Relaxed structures from a DFT study of interstitial F at the coincidence interface of C54 TiSi2(001) with two sheets of graphene

They can include metastable forms and reference structures, such as a clean host or a free molecule. Learned potentials proposed many of the starting structures, and made any amorphous part.

A periodic cell (1 F, 64 Si and 32 Ti atoms), relaxed in r2SCAN+rVV10:
97
Lattice="9.5415 0 0 4.7707 8.214 8.507 4.7707 -8.214 8.507" pbc="T T T"
Ti 2.424 0.038 0.057
Ti 7.196 0.042 0.067
Ti 5.997 -2.009 2.193
Ti 10.764 -2.019 2.187
Si 3.615 -0.669 2.175
Si 8.383 -0.678 2.194
Si 10.749 0.717 2.157
Si 6.006 0.767 2.183
Ti 8.383 2.089 2.19
Si 11.85 1.538 4.161
Ti 2.431 -4.07 4.328
Ti 7.198 -4.081 4.323
Si 4.827 -2.758 4.315
Si 9.568 -2.754 4.314
Si 2.433 -1.353 4.278
Si 7.211 -1.303 4.315
Ti 4.824 0.016 4.28
Ti 9.582 0.044 4.319
Si 7.185 1.368 4.325
Si 4.777 2.769 4.346
Si 9.546 2.834 4.305
Ti 7.183 4.144 4.322
Si 12.656 0.407 6.021
Ti 5.998 -6.134 6.448
Si 13.157 -4.814 6.449
Si 10.761 -3.378 6.445
Ti 3.614 -2.069 6.441
Si 6.024 -0.724 6.436
Ti 10.75 2.099 6.422
Si 8.399 3.436 6.43
Si 13.133 3.52 6.442
Si 6.005 4.872 6.447
Si 10.767 4.888 6.444
Ti 3.618 6.209 6.449
Ti 8.385 6.201 6.445
Ti 10.772 -6.132 6.457
Si 8.383 -4.804 6.452
Si 6.008 -3.36 6.454
Ti 8.373 -2.043 6.45
Si 10.638 -0.799 6.496
Si 8.38 0.754 6.454
Ti 5.985 2.064 6.468
F 4.255 1.048 7.588
Ti 11.986 0.061 8.533
Si 7.296 2.892 8.541
Si 9.582 -6.854 8.567
Si 14.342 -6.833 8.566
Si 7.191 -5.415 8.569
Si 11.958 -5.403 8.58
Ti 9.58 -4.079 8.578
Ti 14.347 -4.093 8.574
Si 7.199 -2.768 8.581
Si 11.959 -2.75 8.574
Si 4.838 -1.427 8.577
Si 9.552 -1.316 8.605
Ti 7.218 0.025 8.603
Si 9.582 1.371 8.568
Si 11.942 2.849 8.587
Ti 9.59 4.162 8.573
Ti 14.35 4.196 8.582
Si 7.204 5.492 8.576
Si 11.957 5.48 8.571
Si 4.808 6.935 8.572
Si 9.583 6.923 8.57
Si 5.226 1.696 8.946
Ti 8.399 -6.12 10.671
Si 6 -4.789 10.69
Si 10.768 -4.798 10.71
Si 8.399 -3.356 10.701
Si 13.152 -3.34 10.698
Ti 6.013 -2.042 10.712
Ti 10.783 -2.019 10.7
Si 8.412 -0.7 10.722
Si 13.188 -0.642 10.669
Si 10.784 0.756 10.69
Ti 8.386 2.083 10.705
Si 10.756 3.429 10.709
Si 15.541 3.464 10.735
Si 8.397 4.877 10.707
Si 13.14 4.882 10.709
Si 6.088 0.62 10.831
Ti 13.14 2.114 10.751
Ti 16.724 -4.04 12.819
Si 9.585 -2.746 12.83
Si 14.338 -2.732 12.829
Si 11.97 -1.289 12.818
Si 16.737 -1.296 12.842
Ti 9.585 0.036 12.83
Si 11.959 1.356 12.839
Si 9.583 2.803 12.829
Si 14.354 2.796 12.848
Ti 14.341 0.032 12.852
Si 7.214 1.401 12.86
Si 10.777 -0.69 14.949
Si 15.544 -0.677 14.959
Si 8.392 0.74 14.96
Si 13.154 0.76 14.96

A periodic cell (1 F, 64 Si and 32 Ti atoms), relaxed in r2SCAN+rVV10:
97
Lattice="9.5415 0 0 4.7707 8.214 8.507 4.7707 -8.214 8.507" pbc="T T T"
Ti 7.78 0.124 0.36
Ti 3.006 0.155 0.382
Ti 1.804 -1.906 2.512
Ti 6.559 -1.9 2.537
Si 4.192 -0.581 2.491
Si 8.962 -0.572 2.508
Si 1.806 0.866 2.506
Si 6.579 0.863 2.488
Ti 4.198 2.191 2.496
Ti 8.961 2.197 2.503
Ti 2.99 -3.961 4.631
Ti 7.761 -3.963 4.646
Si 5.375 -2.638 4.64
Si 10.159 -2.622 4.643
Si 3.004 -1.198 4.63
Si 7.771 -1.206 4.639
Ti 5.39 0.124 4.616
Ti 10.158 0.143 4.635
Si 7.756 1.443 4.612
Si 3.014 1.453 4.61
Si 5.418 2.925 4.604
Si 10.143 2.862 4.622
Ti 3.021 4.231 4.61
Ti 7.756 4.242 4.626
F 12.218 5.334 6.393
Si 10.691 4.542 6.47
Ti 8.927 6.306 6.742
Ti 6.575 -6.007 6.757
Ti 11.344 -5.973 6.76
Si 4.193 -4.67 6.758
Si 8.955 -4.685 6.761
Si 6.571 -3.252 6.764
Si 11.343 -3.254 6.759
Ti 4.185 -1.925 6.758
Ti 8.955 -1.929 6.758
Si 6.566 -0.611 6.757
Si 11.342 -0.607 6.752
Si 4.186 0.785 6.753
Si 8.94 0.802 6.755
Ti 6.549 2.127 6.755
Ti 11.336 2.114 6.751
Si 4.262 3.273 6.752
Si 8.73 3.349 6.822
Si 6.547 4.964 6.754
Ti 4.264 6.422 6.771
Si 5.395 -6.726 8.889
Si 10.158 -6.747 8.874
Si 7.766 -5.294 8.889
Si 12.549 -5.303 8.882
Ti 5.383 -3.96 8.889
Ti 10.154 -3.971 8.88
Si 7.766 -2.636 8.883
Si 12.528 -2.629 8.873
Si 5.375 -1.207 8.883
Si 10.15 -1.208 8.871
Ti 7.75 0.132 8.887
Ti 12.521 0.136 8.885
Si 5.353 1.452 8.893
Si 10.132 1.456 8.89
Si 7.688 2.891 8.937
Si 12.497 3.004 8.853
Ti 10.111 4.228 8.884
Ti 5.351 4.257 8.881
Si 7.75 5.579 8.885
Si 10.181 6.974 8.858
Si 5.42 7.054 8.902
Si 12.598 5.599 9.022
Si 6.571 -4.678 11.014
Si 11.352 -4.689 10.997
Si 13.704 -3.269 10.985
Si 8.966 -3.24 10.998
Ti 6.588 -1.903 11.001
Ti 11.342 -1.91 10.999
Si 8.993 -0.567 10.981
Si 13.725 -0.565 10.999
Si 6.57 0.879 11.006
Si 11.34 0.882 11.006
Ti 8.953 2.209 11.009
Ti 13.713 2.209 10.996
Si 11.336 3.541 11.018
Si 6.541 3.555 11.026
Si 8.952 4.976 11.013
Si 13.737 4.966 11.052
Si 14.807 -2.521 13.019
Si 10.156 -2.633 13.127
Si 12.522 -1.173 13.119
Si 7.795 -1.006 13.058
Ti 10.158 0.163 13.142
Ti 14.923 0.153 13.134
Si 7.765 1.519 13.143
Si 12.534 1.484 13.134
Si 10.149 2.924 13.138
Si 14.905 2.917 13.137
Si 11.394 -0.54 15.254
Si 16.067 -0.401 15.282
Si 8.972 0.928 15.269
Si 13.724 0.894 15.261

A periodic cell (1 F, 64 Si and 32 Ti atoms), relaxed in r2SCAN+rVV10:
97
Lattice="9.5415 0 0 4.7707 8.214 8.507 4.7707 -8.214 8.507" pbc="T T T"
Ti 8.237 1.444 2.45
Si 3.458 -1.323 2.482
Si 8.254 -1.311 2.466
Si 5.844 0.121 2.475
Si 10.637 0.113 2.458
Ti 3.469 1.454 2.469
Si 4.661 -3.389 4.612
Si 9.453 -3.376 4.622
Si 7.062 -1.945 4.601
Si 11.819 -1.942 4.6
Ti 4.671 -0.615 4.591
Ti 9.439 -0.603 4.588
Si 7.046 0.728 4.585
Si 11.829 0.721 4.586
Si 4.661 2.159 4.598
Si 9.429 2.163 4.575
Ti 7.052 3.499 4.585
Ti 11.824 3.502 4.588
Si 8.244 -5.429 6.722
Si 13.023 -5.424 6.719
Si 5.858 -3.995 6.722
Si 10.634 -3.998 6.729
Ti 8.242 -2.671 6.725
Ti 13.01 -2.665 6.721
Si 5.86 -1.335 6.715
Si 10.615 -1.345 6.711
Si 8.227 0.097 6.708
Si 13.014 0.081 6.718
Ti 5.85 1.438 6.717
Ti 10.609 1.4 6.686
Si 8.24 2.756 6.702
Si 12.99 2.778 6.723
Si 5.865 4.211 6.711
Si 10.568 4.182 6.671
Ti 8.246 5.55 6.702
Ti 13.034 5.55 6.695
F 12.072 5.825 8.485
Si 9.423 -7.455 8.84
Si 14.229 -7.482 8.841
Si 7.049 -6.031 8.846
Si 11.829 -5.984 8.841
Ti 9.433 -4.707 8.846
Ti 14.21 -4.708 8.847
Si 7.049 -3.385 8.844
Si 11.823 -3.388 8.844
Si 9.428 -1.958 8.845
Si 14.214 -1.959 8.839
Ti 11.817 -0.672 8.838
Ti 7.051 -0.619 8.84
Si 9.42 0.691 8.829
Si 14.223 0.687 8.843
Si 11.839 1.885 8.791
Si 7.048 2.15 8.842
Ti 9.432 3.486 8.838
Si 4.935 6.288 8.8
Ti 7.095 7.636 8.837
Ti 14.227 3.458 8.851
Si 7.081 4.802 8.851
Si 9.383 6.298 8.876
Ti 11.792 7.749 8.85
Si 11.772 4.213 9.017
Si 10.619 -5.434 10.973
Si 15.4 -5.433 10.97
Si 8.243 -3.992 10.969
Si 13.012 -4.004 10.966
Ti 10.629 -2.668 10.966
Ti 15.402 -2.668 10.964
Si 8.239 -1.337 10.968
Si 13.02 -1.337 10.955
Si 10.628 0.1 10.957
Si 15.413 0.105 10.964
Ti 8.253 1.434 10.964
Ti 13.02 1.436 10.969
Si 10.615 2.735 11.002
Si 15.41 2.763 10.982
Si 8.247 4.226 10.985
Si 13.055 4.28 11.02
Ti 10.61 5.522 11.019
Ti 15.408 5.538 10.985
Si 9.45 -3.396 13.083
Si 14.197 -3.373 13.08
Si 11.834 -1.953 13.077
Si 16.586 -1.937 13.094
Ti 9.436 -0.613 13.09
Ti 14.193 -0.591 13.062
Si 11.815 0.725 13.084
Si 16.592 0.731 13.096
Si 9.421 2.16 13.106
Si 14.206 2.173 13.099
Ti 11.822 3.5 13.108
Ti 16.589 3.502 13.104
Si 10.687 -1.278 15.179
Si 15.326 -1.252 15.151
Si 13.024 0.14 15.201
Si 17.802 0.121 15.211
Ti 10.635 1.453 15.22
Ti 15.409 1.465 15.226

A periodic cell (1 F, 64 Si and 32 Ti atoms), relaxed in r2SCAN+rVV10:
97
Lattice="9.5415 0 0 4.7707 8.214 8.507 4.7707 -8.214 8.507" pbc="T T T"
Ti 1.218 -1.438 2.089
Ti 5.991 -1.426 2.091
Si 3.6 -0.098 2.101
Si 8.384 -0.096 2.103
Si 1.232 1.335 2.124
Si 5.982 1.348 2.115
Ti 7.172 -3.479 4.22
Ti 2.388 -3.442 4.189
Si 4.793 -2.122 4.219
Si 9.548 -2.139 4.209
Si 2.394 -0.696 4.214
Si 7.18 -0.706 4.217
Ti 4.79 0.624 4.225
Ti 9.563 0.629 4.229
Si 2.413 1.958 4.229
Si 7.179 1.953 4.223
Si 4.801 3.382 4.222
Si 9.564 3.387 4.224
Ti 10.753 -5.527 6.337
Si 8.371 -4.191 6.342
Si 3.621 -3.927 6.291
Si 6.004 -2.728 6.345
Si 10.742 -2.733 6.331
Ti 3.597 -1.369 6.339
Ti 8.372 -1.422 6.34
Si 5.994 -0.081 6.341
Si 10.75 -0.083 6.347
Si 3.603 1.347 6.348
Si 8.371 1.344 6.347
Ti 5.99 2.667 6.347
Ti 10.754 2.666 6.346
Si 3.61 3.944 6.342
Si 8.371 3.99 6.347
Si 6.008 5.442 6.344
Si 10.744 5.414 6.343
Ti 6.007 -5.498 6.351
Si 13.092 -6.255 6.52
Ti 7.188 -7.578 8.488
Ti 11.933 -7.563 8.523
Si 4.835 -6.323 8.52
Si 9.569 -6.266 8.485
Si 7.188 -4.804 8.483
Si 11.935 -4.776 8.504
Ti 4.8 -3.477 8.472
Ti 9.574 -3.475 8.467
Si 7.192 -2.144 8.465
Si 11.949 -2.14 8.457
Si 4.799 -0.705 8.458
Si 9.559 -0.703 8.471
Ti 7.182 0.628 8.467
Ti 11.951 0.626 8.47
Si 4.791 1.965 8.466
Si 9.565 1.952 8.47
Si 7.179 3.393 8.472
Si 11.939 3.393 8.475
Ti 4.788 4.729 8.459
Ti 9.561 4.719 8.479
Si 7.187 6.061 8.466
Si 11.935 6.05 8.483
Si 4.802 7.484 8.476
Si 9.549 7.495 8.492
Ti 8.368 -5.543 10.604
Ti 13.142 -5.541 10.608
Si 5.986 -4.214 10.6
Si 10.743 -4.2 10.607
Si 8.372 -2.771 10.599
Si 13.136 -2.765 10.587
Ti 5.973 -1.449 10.563
Ti 10.756 -1.428 10.589
Si 8.367 -0.103 10.594
Si 13.157 -0.087 10.577
Si 5.978 1.332 10.584
Si 10.771 1.355 10.585
Ti 8.374 2.673 10.594
Ti 13.143 2.674 10.593
Si 5.98 4.01 10.583
Si 10.753 4.015 10.606
Si 13.137 5.445 10.595
Si 8.379 5.452 10.596
Ti 7.189 -3.506 12.729
Ti 11.956 -3.494 12.724
Si 9.581 -2.161 12.713
Si 14.345 -2.18 12.702
Si 7.106 -0.788 12.653
Si 12.008 -0.763 12.681
Ti 9.585 0.622 12.705
Ti 14.338 0.622 12.713
Si 7.122 1.99 12.679
Si 11.957 1.962 12.719
Si 9.539 3.395 12.731
Si 14.331 3.417 12.711
F 8.624 0.347 14.496
Ti 13.187 -1.463 14.843
Si 11.031 -0.112 14.807
Ti 8.342 -1.576 14.857
Si 15.477 -0.125 14.883
Si 13.175 1.373 14.86

A periodic cell (1 F, 64 Si and 32 Ti atoms), relaxed in r2SCAN+rVV10:
97
Lattice="9.5415 0 0 4.7707 8.214 8.507 4.7707 -8.214 8.507" pbc="T T T"
Ti 6.03 -2.045 2.128
Si 3.651 -0.7 2.117
Si 5.839 0.917 2.051
Si 1.364 0.989 2.119
Si 7.799 -0.285 2.396
F 9.326 -1.076 2.49
Ti 7.256 -4.097 4.244
Ti 4.859 0.027 4.246
Si 7.247 1.4 4.248
Si 9.671 -2.949 4.321
Si 4.853 -2.775 4.259
Si 2.488 -1.315 4.25
Ti 9.664 0.042 4.263
Si 2.522 1.338 4.266
Si 4.859 2.82 4.258
Si 9.657 2.811 4.261
Si 7.137 -1.425 4.358
Si 3.673 -4.832 6.372
Si 8.445 -4.827 6.372
Si 6.059 -3.383 6.379
Si 10.868 -3.383 6.398
Ti 8.463 -2.052 6.376
Ti 3.675 -2.044 6.377
Si 6.037 -0.68 6.394
Si 10.841 -0.71 6.379
Si 3.685 0.741 6.381
Si 8.445 0.729 6.365
Ti 6.064 2.065 6.367
Ti 10.844 2.07 6.374
Si 3.684 3.402 6.383
Si 8.451 3.4 6.365
Si 6.065 4.838 6.362
Si 10.835 4.847 6.379
Si 9.564 -6.842 8.442
Si 4.925 6.885 8.358
Ti 7.225 -8.2 8.498
Ti 11.986 -8.172 8.495
Si 4.831 -6.95 8.523
Si 7.228 -5.404 8.484
Si 12.006 -5.405 8.488
Ti 4.855 -4.078 8.493
Ti 9.625 -4.076 8.492
Si 7.25 -2.739 8.493
Si 12.026 -2.739 8.506
Si 4.862 -1.319 8.504
Si 9.64 -1.31 8.494
Ti 7.259 0.017 8.49
Ti 12.029 0.028 8.499
Si 9.642 1.345 8.489
Si 4.884 1.354 8.496
Si 7.269 2.776 8.489
Si 12.033 2.799 8.505
Ti 4.885 4.148 8.513
Ti 9.652 4.115 8.49
Si 7.295 5.427 8.473
Si 12.056 5.506 8.52
Si 9.624 6.903 8.492
Ti 8.424 -6.082 10.621
Ti 13.21 -6.07 10.626
Si 10.815 -4.754 10.623
Si 6.061 -4.736 10.624
Si 8.441 -3.339 10.62
Si 13.216 -3.343 10.626
Ti 6.059 -2.032 10.618
Ti 10.829 -2.026 10.619
Si 8.445 -0.7 10.614
Si 13.218 -0.697 10.619
Si 6.068 0.718 10.619
Si 10.829 0.733 10.618
Ti 13.218 2.019 10.617
Ti 8.449 2.053 10.618
Si 6.077 3.333 10.615
Si 10.827 3.372 10.624
Si 13.171 4.663 10.603
Si 8.497 4.804 10.631
Ti 6.139 6.047 10.603
Ti 12.032 -4.086 12.745
Si 14.419 -2.75 12.747
Si 9.646 -2.742 12.738
Si 7.249 -1.31 12.737
Si 12.032 -1.326 12.735
Ti 9.635 0.019 12.733
Ti 14.405 0.017 12.748
Si 7.253 1.338 12.746
Si 12.008 1.347 12.748
Si 14.41 2.745 12.741
Ti 7.262 4.106 12.744
Ti 7.264 -4.068 12.763
Si 9.638 2.781 12.751
Ti 8.434 -2.054 14.839
Si 10.84 -0.703 14.835
Ti 13.22 -2.047 14.863
Si 15.598 -0.713 14.871
Si 8.44 0.723 14.866
Si 13.185 0.71 14.86
Ti 10.818 2.051 14.887
Ti 15.599 2.051 14.875

A periodic cell (64 Si and 32 Ti atoms), relaxed in r2SCAN+rVV10:
96
Lattice="9.5415 0 0 4.7707 8.214 8.507 4.7707 -8.214 8.507" pbc="T T T"
Ti 1.281 -2.037 2.117
Ti 6.052 -2.037 2.117
Si 3.668 -0.7 2.118
Si 8.438 -0.7 2.117
Si 1.281 0.74 2.119
Si 6.051 0.74 2.119
Ti 2.474 -4.084 4.246
Ti 7.245 -4.084 4.246
Si 4.86 -2.753 4.244
Si 9.63 -2.754 4.244
Si 2.473 -1.314 4.245
Si 7.243 -1.314 4.245
Ti 4.86 0.023 4.246
Ti 9.63 0.023 4.246
Si 2.475 1.354 4.244
Si 7.245 1.354 4.244
Si 4.858 2.794 4.245
Si 9.629 2.793 4.245
Ti 6.052 -6.144 6.37
Ti 10.822 -6.144 6.37
Si 3.668 -4.807 6.371
Si 8.438 -4.807 6.371
Si 6.051 -3.368 6.372
Si 10.822 -3.367 6.372
Ti 3.666 -2.037 6.37
Ti 8.437 -2.037 6.37
Si 6.053 -0.7 6.371
Si 10.824 -0.7 6.371
Si 3.666 0.74 6.372
Si 8.437 0.74 6.372
Ti 6.052 2.07 6.37
Ti 10.822 2.07 6.37
Si 3.668 3.407 6.371
Si 8.438 3.407 6.371
Si 6.051 4.847 6.372
Si 10.822 4.847 6.372
Ti 7.245 -8.191 8.5
Ti 12.016 -8.191 8.5
Si 4.86 -6.861 8.498
Si 9.631 -6.861 8.498
Si 7.243 -5.42 8.499
Si 12.014 -5.421 8.499
Ti 4.859 -4.084 8.5
Ti 9.63 -4.084 8.5
Si 7.245 -2.753 8.498
Si 12.016 -2.753 8.498
Si 4.858 -1.313 8.499
Si 9.629 -1.313 8.498
Ti 7.245 0.023 8.499
Ti 12.016 0.023 8.499
Si 4.86 1.354 8.498
Si 9.63 1.354 8.498
Si 7.244 2.794 8.499
Si 12.014 2.794 8.499
Ti 4.86 4.13 8.5
Ti 9.63 4.13 8.499
Si 7.246 5.46 8.498
Si 12.016 5.46 8.498
Si 4.858 6.901 8.499
Si 9.629 6.901 8.499
Ti 8.437 -6.143 10.624
Ti 13.208 -6.144 10.624
Si 6.053 -4.807 10.625
Si 10.824 -4.807 10.625
Si 8.437 -3.367 10.626
Si 13.207 -3.367 10.626
Ti 6.052 -2.037 10.624
Ti 10.822 -2.037 10.624
Si 8.438 -0.7 10.625
Si 13.209 -0.7 10.625
Si 6.051 0.74 10.626
Si 10.822 0.74 10.626
Ti 8.437 2.07 10.624
Ti 13.208 2.071 10.624
Si 6.053 3.407 10.625
Si 10.823 3.407 10.625
Si 8.437 4.847 10.626
Si 13.207 4.847 10.626
Ti 7.245 -4.084 12.753
Ti 12.016 -4.084 12.753
Si 9.631 -2.753 12.751
Si 14.401 -2.753 12.751
Si 7.244 -1.313 12.752
Si 12.014 -1.313 12.752
Ti 9.63 0.023 12.753
Ti 14.401 0.023 12.753
Si 7.245 1.354 12.751
Si 12.016 1.354 12.751
Si 9.629 2.793 12.752
Si 14.4 2.794 12.752
Ti 8.437 -2.037 14.877
Ti 13.208 -2.037 14.877
Si 10.824 -0.7 14.878
Si 15.594 -0.701 14.878
Si 8.437 0.74 14.879
Si 13.207 0.74 14.879

A periodic cell (48 C, 1 F, 42 Si and 21 Ti atoms), relaxed in r2SCAN+rVV10 with the first 33 atoms held:
112
Lattice="7.103 4.1253 0 -7.1453 4.1253 0 0.7723 -0.3913 22.6461" pbc="T T T"
C 6.3 3.184 16.144
C 0.373 1.12 16.191
C 2.747 1.121 16.25
C -0.817 1.809 16.179
C 1.558 1.809 16.234
C 3.932 1.809 16.219
C -0.826 3.184 16.191
C 1.55 3.184 16.238
C 3.924 3.184 16.204
C -2.015 3.872 16.206
C 0.36 3.873 16.208
C 2.735 3.872 16.236
C 5.109 3.873 16.162
C 7.485 3.872 16.178
C -2.023 5.246 16.186
C 0.351 5.247 16.192
C 5.1 5.247 16.18
C -0.837 5.934 16.155
C 1.536 5.935 16.239
C 3.912 5.934 16.238
C 1.527 7.309 16.238
C -3.199 3.184 16.254
C -4.39 3.873 16.267
C 2.726 5.246 16.253
Ti 2.7 6.632 19.547
Si 2.602 1.173 19.602
Ti 0.351 2.51 19.553
Ti 5.094 2.506 19.554
Si -1.908 3.836 19.601
Si 2.838 3.839 19.601
Si 7.571 3.85 19.591
Si 0.211 5.307 19.597
Si 4.976 5.291 19.595
Ti 0.772 0.83 1.173
Si -1.57 2.211 1.179
Si 3.177 2.213 1.177
Si -4.028 3.573 1.172
Si 0.72 3.575 1.179
Si 5.475 3.573 1.181
Ti -1.623 4.955 1.177
Ti 3.126 4.958 1.177
Si 0.779 6.341 1.176
Si -0.442 1.498 3.295
Ti -2.8 2.888 3.287
Ti 1.951 2.902 3.291
Si -5.147 4.283 3.288
Si -0.4 4.287 3.3
Si 4.347 4.284 3.29
Si -2.849 5.616 3.294
Si 1.898 5.628 3.293
Ti -0.447 7.011 3.303
Si 1.911 1.505 5.384
Ti -0.437 2.885 5.408
Ti 4.33 2.892 5.397
Si -2.747 4.271 5.411
Si 1.949 4.312 5.433
Si 6.694 4.276 5.43
Si 4.29 5.601 5.413
Ti 1.934 7.016 5.417
Si -0.45 5.617 5.459
Si 0.752 2.249 7.517
Si -3.912 2.303 7.503
Si 3.061 3.421 7.477
Si -6.294 3.693 7.489
Ti -4.007 4.957 7.524
Si -1.713 6.234 7.491
Si -1.614 3.497 7.585
Ti 5.486 4.905 7.592
Ti 0.758 4.985 7.665
Si 3.159 4.907 9.329
Si -0.413 7 9.279
Si 0.648 3.421 9.638
Si -3.744 3.614 9.583
Ti 0.851 0.918 9.651
Si 3.271 2.212 9.696
Ti -1.623 4.884 9.729
Si -1.499 2.192 9.779
F -5.031 3.547 10.678
Ti 5.063 3.968 10.777
C -0.838 4.51 12.723
C -2.039 5.188 12.687
C -2.038 6.575 12.681
C 3.91 3.14 12.81
C -0.845 7.262 12.799
C 2.726 2.447 12.948
C -2.02 2.46 12.934
C 0.358 2.451 12.942
C -0.833 3.139 12.857
C -3.214 4.512 12.938
C 3.902 4.516 12.916
C 6.289 4.512 12.855
C 0.349 5.205 12.858
C 5.091 5.206 12.883
C 0.346 6.574 12.943
C 0.375 1.078 12.981
C 1.543 3.14 12.97
C 1.532 4.518 12.977
C -4.403 5.204 13.05
C -3.205 3.143 13.06
C -5.591 4.515 13.136
C 2.713 5.208 13.057
C 2.71 6.576 13.17
C 1.514 7.259 13.164
Si 1.553 1.839 21.706
Si -0.859 3.168 21.707
Si 3.888 3.17 21.706
Ti -3.227 4.566 21.658
Ti 1.522 4.567 21.657
Ti 6.273 4.565 21.667
Si -0.844 5.961 21.706
Si 3.907 5.959 21.698
Si 1.492 7.299 21.697

A periodic cell (48 C, 1 F, 42 Si and 21 Ti atoms), relaxed in r2SCAN+rVV10 with the first 33 atoms held:
112
Lattice="7.103 4.1253 0 -7.1453 4.1253 0 0.7723 -0.3913 22.6461" pbc="T T T"
C 6.3 3.184 16.144
C 0.373 1.12 16.191
C 2.747 1.121 16.25
C -0.817 1.809 16.179
C 1.558 1.809 16.234
C 3.932 1.809 16.219
C -0.826 3.184 16.191
C 1.55 3.184 16.238
C 3.924 3.184 16.204
C -2.015 3.872 16.206
C 0.36 3.873 16.208
C 2.735 3.872 16.236
C 5.109 3.873 16.162
C 7.485 3.872 16.178
C -2.023 5.246 16.186
C 0.351 5.247 16.192
C 5.1 5.247 16.18
C -0.837 5.934 16.155
C 1.536 5.935 16.239
C 3.912 5.934 16.238
C 1.527 7.309 16.238
C -3.199 3.184 16.254
C -4.39 3.873 16.267
C 2.726 5.246 16.253
Ti 2.7 6.632 19.547
Si 2.602 1.173 19.602
Ti 0.351 2.51 19.553
Ti 5.094 2.506 19.554
Si -1.908 3.836 19.601
Si 2.838 3.839 19.601
Si 7.571 3.85 19.591
Si 0.211 5.307 19.597
Si 4.976 5.291 19.595
Ti 0.776 0.826 1.166
Si -1.567 2.206 1.17
Si 3.18 2.206 1.164
Si -4.022 3.57 1.164
Si 0.723 3.575 1.165
Si 5.477 3.57 1.172
Ti -1.62 4.952 1.167
Ti 3.13 4.953 1.168
Si 0.782 6.334 1.166
Si -0.444 1.489 3.284
Ti -2.796 2.88 3.273
Ti 1.952 2.893 3.268
Si -5.145 4.274 3.275
Si -0.399 4.281 3.282
Si 4.351 4.282 3.284
Si -2.844 5.614 3.279
Si 1.901 5.62 3.281
Ti -0.444 7.007 3.285
Si 1.925 1.505 5.369
Ti -0.432 2.881 5.386
Ti 4.332 2.889 5.381
Si -2.745 4.267 5.381
Si 1.968 4.294 5.403
Si 6.701 4.267 5.416
Si -0.445 5.613 5.425
Si 4.276 5.608 5.423
Ti 1.934 7.011 5.4
Si 0.769 2.209 7.474
Si -3.917 2.36 7.536
Si 3.067 3.421 7.466
Si -6.274 3.706 7.483
Ti -3.968 4.967 7.488
Si -1.672 6.248 7.467
Si -1.625 3.479 7.556
Ti 5.491 4.9 7.577
Ti 0.781 4.972 7.58
Si 3.046 4.914 9.32
Si -0.344 6.982 9.292
Si 0.714 3.477 9.599
Ti 0.795 0.967 9.695
Si -1.523 2.213 9.705
Si 3.215 2.151 9.722
Si -4.084 3.809 9.743
Ti -1.681 4.884 9.66
Ti 5.016 3.936 10.719
F 0.126 4.48 10.862
C 6.234 4.563 12.727
C 0.321 1.138 12.821
C 5.057 2.494 12.846
C 3.857 3.189 12.848
C 6.246 3.183 12.836
C 5.035 5.26 12.788
C 1.504 0.44 12.882
C 3.846 4.568 12.861
C 2.687 1.129 12.955
C -2.069 2.51 12.957
C 0.305 2.5 13.033
C 2.672 2.501 12.979
C -3.26 3.19 13.004
C -3.267 4.563 12.998
C -2.078 5.245 13.016
C 2.657 5.253 13.043
C 0.286 6.62 13.022
C 2.654 6.626 13.021
C 1.466 7.311 12.974
C -0.89 3.188 13.106
C 1.49 3.187 13.113
C -0.898 4.563 13.193
C 1.483 4.566 13.194
C 0.291 5.259 13.221
Ti 1.521 4.564 21.65
Si 1.55 1.836 21.702
Si -0.859 3.164 21.701
Si 3.89 3.167 21.701
Ti -3.228 4.562 21.652
Ti 6.272 4.562 21.662
Si -0.846 5.96 21.701
Si 3.906 5.955 21.694
Si 1.492 7.295 21.693
